Relaxed crystal structures

TiOF (P4/mmm), relaxed in r2SCAN+D4:
{"group": "P4/mmm", "cell": {"a": 2.852, "c": 3.922}, "sites": [["Ti", "1a", 0, 0, 0], ["O", "1c", 0.5, 0.5, 0], ["F", "1b", 0, 0, 0.5]]}

TiSCl (Pmmn), relaxed in r2SCAN+D4:
{"group": "Pmmn", "origin": 2, "cell": {"a": 3.444, "b": 4.872, "c": 7.211}, "sites": [["Ti", "2a", 0.25, 0.25, 0.1115], ["S", "2b", 0.25, 0.75, 0.1264], ["Cl", "2b", 0.25, 0.75, 0.6488]]}

TiSeCl (Pnma), relaxed in r2SCAN+D4:
{"group": "Pnma", "cell": {"a": 14.491, "b": 3.522, "c": 5.221}, "sites": [["Ti", "4c", 0.0579, 0.25, 0.2095], ["Se", "4c", 0.0685, 0.25, 0.7322], ["Cl", "4c", 0.3252, 0.25, 0.7395]]}

TiOF (P4/mmm), relaxed in LDA:
{"group": "P4/mmm", "cell": {"a": 2.817, "c": 3.872}, "sites": [["Ti", "1a", 0, 0, 0], ["O", "1c", 0.5, 0.5, 0], ["F", "1b", 0, 0, 0.5]]}

TiOBr (Pmmn), relaxed in r2SCAN+D4:
{"group": "Pmmn", "origin": 2, "cell": {"a": 3.493, "b": 3.766, "c": 8.61}, "sites": [["Ti", "2a", 0.25, 0.25, 0.1095], ["O", "2b", 0.25, 0.75, 0.0506], ["Br", "2b", 0.25, 0.75, 0.675]]}

TiSBr (Pmmn), relaxed in r2SCAN+D4:
{"group": "Pmmn", "origin": 2, "cell": {"a": 3.532, "b": 4.864, "c": 7.747}, "sites": [["Ti", "2a", 0.25, 0.25, 0.1021], ["S", "2b", 0.25, 0.75, 0.1146], ["Br", "2b", 0.25, 0.75, 0.6527]]}

TiSeBr (P21/m), relaxed in r2SCAN+D4:
{"group": "P2_1/m", "cell": {"a": 5.232, "b": 3.607, "c": 7.641, "beta": 90.96}, "sites": [["Ti", "2e", 0.2108, 0.25, 0.109], ["Se", "2e", 0.7345, 0.25, 0.1255], ["Br", "2e", 0.7524, 0.25, 0.6469]]}

TiW5 (Cmmm), relaxed in r2SCAN+D4:
{"group": "Cmmm", "cell": {"a": 4.478, "b": 13.385, "c": 3.15}, "sites": [["Ti", "2a", 0, 0, 0], ["W", "2c", 0.5, 0, 0.5], ["W", "4i", 0, 0.3342, 0], ["W", "4j", 0, 0.1682, 0.5]]}

TiMo5 (C2/m), relaxed in r2SCAN+D4:
{"group": "C2/m", "cell": {"a": 9.426, "b": 4.444, "c": 5.421, "beta": 125.02}, "sites": [["Ti", "2a", 0, 0, 0], ["Mo", "2c", 0, 0, 0.5], ["Mo", "4i", 0.3296, 0, 0.6614], ["Mo", "4i", 0.3366, 0, 0.1649]]}
